Relaxed structures: PtTeSe on PbI2

In the stack, the two sheets are strained by up to about 3% to share a cell.

The stack (I6Pb3Pt4Se4Te4), relaxed in r2SCAN+rVV10:
21
Lattice="7.7868 0 0 -3.8934 6.7435 0 0 0 24.0414" pbc="T T F"
I -1.293 2.247 6.96
I 2.591 4.5 6.96
I -1.301 6.739 6.96
Pb 3.893 2.248 8.89
Pb -0.003 4.497 8.885
Pb 3.893 6.741 8.881
I 5.178 0.011 10.808
I 1.316 2.245 10.795
I 5.183 4.487 10.816
Se 4.201 2.415 14.336
Se -1.628 5.799 14.343
Se 2.266 5.781 14.348
Se 0.297 2.422 14.354
Pt 0.312 0.17 15.628
Pt 4.208 0.17 15.625
Pt -1.64 3.545 15.626
Pt 2.257 3.539 15.627
Te 2.261 1.291 17.008
Te 6.151 1.296 17.007
Te 0.309 4.666 17.006
Te 4.2 4.666 17.009
